Relaxed structures: Fm-3m Ag(111) on P63/mcm Hf5Si3(0001)

7 cells of Ag(111) on 1 of Hf5Si3(0001), with [2-31] along [11-20]; the film is strained by +2.7% and +2.7% in the plane and −2.0% along its normal. The learned potential PET-MAD placed the film on the substrate, for up to three pairs of terminations. DFT then relaxed up to 6 Å on each side of the interface, with the rest of the substrate held and the rest of the film rigid, and the same atoms of each slab alone.

The interface (Ag35Hf25Si15), relaxed in r2SCAN+rVV10:
75
Lattice="7.8458 0 0 -3.9229 6.7946 0 0 0 36" pbc="T T F"
Si 3.053 0.001 6.504
Si -1.523 2.64 6.501
Si 2.4 4.156 6.503
Hf 5.935 0.001 6.574
Hf 0.961 1.66 6.571
Hf -2.965 5.14 6.572
Hf 3.923 2.266 7.624
Hf -0.003 4.529 7.623
Si 4.772 0 9.139
Si 1.536 2.66 9.139
Si -2.386 4.133 9.14
Hf 1.981 0.001 9.192
Hf 6.853 1.718 9.194
Hf 2.929 5.074 9.193
Hf 3.923 2.264 10.497
Hf -0.001 4.529 10.497
Si 3.064 0 11.883
Hf 5.865 0 11.883
Hf 0.991 1.716 11.883
Si -1.532 2.654 11.883
Si 2.391 4.141 11.883
Hf -2.932 5.079 11.883
Hf 3.923 2.265 13.247
Hf 0 4.53 13.247
Hf 1.965 0.001 14.591
Si 4.764 0.001 14.623
Hf -0.981 1.702 14.589
Si 1.542 2.67 14.627
Si -2.38 4.127 14.624
Hf 2.941 5.093 14.587
Hf 3.928 2.266 16.008
Hf 0.001 4.534 16.006
Si -1.569 2.731 17.248
Si 2.349 4.07 17.247
Si 3.153 0.003 17.25
Hf 5.933 0.005 17.277
Hf 0.96 1.658 17.286
Hf -2.962 5.136 17.282
Hf 0.004 4.539 18.843
Hf 3.926 2.273 18.851
Ag 2.336 0.005 19.631
Ag -1.158 2.037 19.632
Ag 2.759 4.791 19.621
Ag 4.956 0.019 20.351
Ag 1.464 2.517 20.354
Ag 5.365 4.295 20.355
Ag 0.002 0.013 20.773
Ag 0.009 4.549 22.016
Ag 3.241 0.767 22.44
Ag 2.946 3.665 22.443
Ag 5.606 2.465 22.455
Ag 0.516 1.765 22.761
Ag -2.649 5.509 22.76
Ag 2.162 6.398 22.764
Ag 1.688 0.348 24.91
Ag 6.731 1.319 24.91
Ag 3.929 2.29 24.91
Ag 1.127 3.26 24.91
Ag -1.675 4.231 24.91
Ag 3.369 5.202 24.91
Ag 0.567 6.172 24.91
Ag 0.002 0.028 27.218
Ag 5.046 0.999 27.218
Ag 2.244 1.97 27.218
Ag -0.558 2.94 27.218
Ag 4.485 3.911 27.218
Ag 1.683 4.882 27.218
Ag -1.119 5.852 27.218
Ag 3.368 0.674 29.526
Ag 0.566 1.644 29.526
Ag 5.61 2.615 29.526
Ag 2.808 3.586 29.526
Ag 0.006 4.556 29.526
Ag -2.796 5.527 29.526
Ag 2.247 6.498 29.526

The strained slab of Fm-3m Ag(111) alone (Ag35), relaxed in r2SCAN+rVV10:
35
Lattice="7.8458 0 0 -3.9229 6.7946 0 0 0 22.4" pbc="T T F"
Ag 0.009 0.039 6.597
Ag 5.051 1.009 6.597
Ag 2.251 1.982 6.598
Ag -0.554 2.949 6.596
Ag 4.493 3.924 6.595
Ag 1.688 4.892 6.599
Ag -1.113 5.863 6.597
Ag 3.37 0.683 8.896
Ag 0.57 1.657 8.897
Ag 5.613 2.625 8.897
Ag 2.816 3.597 8.896
Ag 0.007 4.567 8.895
Ag -2.797 5.538 8.895
Ag 2.251 6.508 8.897
Ag 1.692 0.359 11.19
Ag 6.735 1.33 11.19
Ag 3.933 2.301 11.19
Ag 1.131 3.271 11.19
Ag -1.671 4.242 11.19
Ag 3.373 5.213 11.19
Ag 0.571 6.183 11.19
Ag 0.006 0.039 13.497
Ag 5.05 1.01 13.497
Ag 2.248 1.981 13.497
Ag -0.554 2.951 13.497
Ag 4.49 3.922 13.497
Ag 1.688 4.893 13.497
Ag -1.115 5.863 13.497
Ag 3.372 0.685 15.805
Ag 0.57 1.655 15.805
Ag 5.614 2.626 15.805
Ag 2.812 3.597 15.805
Ag 0.01 4.567 15.805
Ag -2.792 5.538 15.805
Ag 2.252 6.509 15.805

The interface (Ag35Hf25Si15), relaxed in r2SCAN+rVV10:
75
Lattice="7.8458 0 0 -3.9229 6.7946 0 0 0 38.4" pbc="T T F"
Hf 3.921 2.276 7.168
Si 3.115 0.045 8.464
Si 6.253 2.673 8.468
Si 2.405 4.081 8.474
Hf 5.927 0.002 8.663
Hf 0.963 1.666 8.661
Hf -2.965 5.138 8.663
Hf -0.004 4.531 9.673
Hf 3.924 2.264 9.88
Hf 1.989 0.004 11.231
Hf 6.845 1.721 11.23
Si 1.515 2.664 11.225
Si -2.373 4.148 11.225
Hf 2.929 5.066 11.229
Si 0.856 6.774 11.226
Hf 3.922 2.263 12.591
Hf -0.002 4.529 12.571
Si 3.064 0 13.956
Hf 5.865 0 13.956
Hf 0.991 1.716 13.956
Si -1.532 2.654 13.956
Si 2.391 4.141 13.956
Hf -2.932 5.079 13.956
Hf 3.923 2.265 15.334
Hf -0.002 4.529 15.313
Hf 1.981 -0.001 16.686
Hf -0.99 1.717 16.692
Si 1.533 2.661 16.686
Si -2.386 4.138 16.688
Hf 2.932 5.08 16.689
Si 0.851 6.792 16.686
Hf 3.924 2.264 18.113
Hf -0.001 4.527 18.1
Hf 5.868 0.006 19.318
Hf 0.99 1.708 19.316
Hf 4.906 5.084 19.319
Si 3.094 0.007 19.431
Si 6.291 2.679 19.439
Si 2.381 4.112 19.438
Hf 3.925 2.266 20.935
Ag 0.007 4.54 20.852
Ag 1.714 0.051 21.764
Ag 6.953 1.463 21.764
Ag 3.113 5.291 21.77
Ag 1.541 2.812 22.208
Ag -2.253 4.059 22.208
Ag 0.727 6.729 22.216
Ag 3.927 2.265 24.029
Ag -0.953 3.15 24.343
Ag 1.68 4.387 24.345
Ag -0.708 6.05 24.346
Ag 6.23 0.389 24.359
Ag 1.162 1.218 24.359
Ag 4.409 5.186 24.36
Ag 0.009 0 26.628
Ag 2.811 0.971 26.628
Ag 5.613 1.942 26.628
Ag 0.569 2.913 26.628
Ag 3.371 3.883 26.628
Ag -1.672 4.854 26.628
Ag 1.13 5.824 26.628
Ag 4.493 0.642 28.935
Ag -0.55 1.613 28.935
Ag 2.252 2.584 28.935
Ag 5.054 3.554 28.935
Ag 0.01 4.525 28.935
Ag 2.812 5.496 28.935
Ag -2.232 6.466 28.935
Ag 6.175 0.323 31.243
Ag 1.131 1.293 31.243
Ag 3.933 2.264 31.243
Ag -1.111 3.235 31.243
Ag 1.691 4.205 31.243
Ag 4.493 5.176 31.243
Ag -0.55 6.147 31.243

The interface (Ag35Hf25Si15), relaxed in r2SCAN+rVV10:
75
Lattice="7.8458 0 0 -3.9229 6.7946 0 0 0 38.4" pbc="T T F"
Hf 3.925 2.274 7.324
Hf -0.007 4.535 7.324
Si 3.112 0.004 8.64
Si -1.552 2.695 8.645
Si 2.367 4.103 8.644
Hf 5.887 0.003 8.86
Hf 0.982 1.697 8.858
Hf -2.944 5.105 8.858
Hf 3.925 2.264 10.046
Hf -0.001 4.53 10.046
Hf 1.988 0 11.458
Si 4.784 -0.001 11.465
Hf 6.851 1.722 11.458
Si 1.532 2.652 11.461
Si -2.39 4.141 11.465
Hf 2.928 5.07 11.457
Hf 3.923 2.265 12.819
Hf 0 4.53 12.819
Si 3.064 0 14.184
Hf 5.865 0 14.184
Hf 0.991 1.716 14.184
Si -1.532 2.654 14.184
Si 2.391 4.141 14.184
Hf -2.932 5.079 14.184
Hf 3.923 2.266 15.564
Hf 0.001 4.53 15.582
Hf 1.987 0.003 16.91
Hf 6.85 1.718 16.909
Si 1.536 2.671 16.918
Si -2.378 4.128 16.918
Hf 2.933 5.074 16.908
Si 0.842 6.788 16.917
Hf 3.924 2.261 18.4
Hf -0.003 4.528 18.494
Hf 0.976 1.704 19.486
Hf -2.936 5.092 19.489
Hf 1.959 6.782 19.487
Si 3.085 0.026 19.636
Si 6.279 2.654 19.634
Si 2.404 4.106 19.632
Ag 3.922 2.256 21.52
Ag 1.638 0.2 21.862
Ag 6.84 1.316 21.866
Ag 1.169 3.308 21.896
Ag -1.635 4.121 21.895
Ag 3.276 5.261 21.868
Ag 0.47 6.149 21.897
Ag 5.042 1.012 24.086
Ag 2.286 1.917 24.084
Ag 4.451 3.85 24.083
Ag -0.514 2.904 24.187
Ag 1.666 4.888 24.19
Ag -1.146 5.785 24.187
Ag 3.924 6.789 24.183
Ag 3.363 0.64 26.44
Ag 0.561 1.61 26.44
Ag 5.605 2.581 26.44
Ag 2.803 3.552 26.44
Ag 0.001 4.522 26.44
Ag -2.801 5.493 26.44
Ag 2.242 6.464 26.44
Ag 1.678 0.32 28.747
Ag 6.721 1.29 28.747
Ag 3.919 2.261 28.747
Ag 1.117 3.232 28.747
Ag -1.685 4.202 28.747
Ag 3.359 5.173 28.747
Ag 0.557 6.144 28.747
Ag 5.044 0.965 31.055
Ag 2.242 1.936 31.055
Ag -0.56 2.906 31.055
Ag 4.484 3.877 31.055
Ag 1.681 4.848 31.055
Ag -1.121 5.818 31.055
Ag 3.923 6.789 31.055
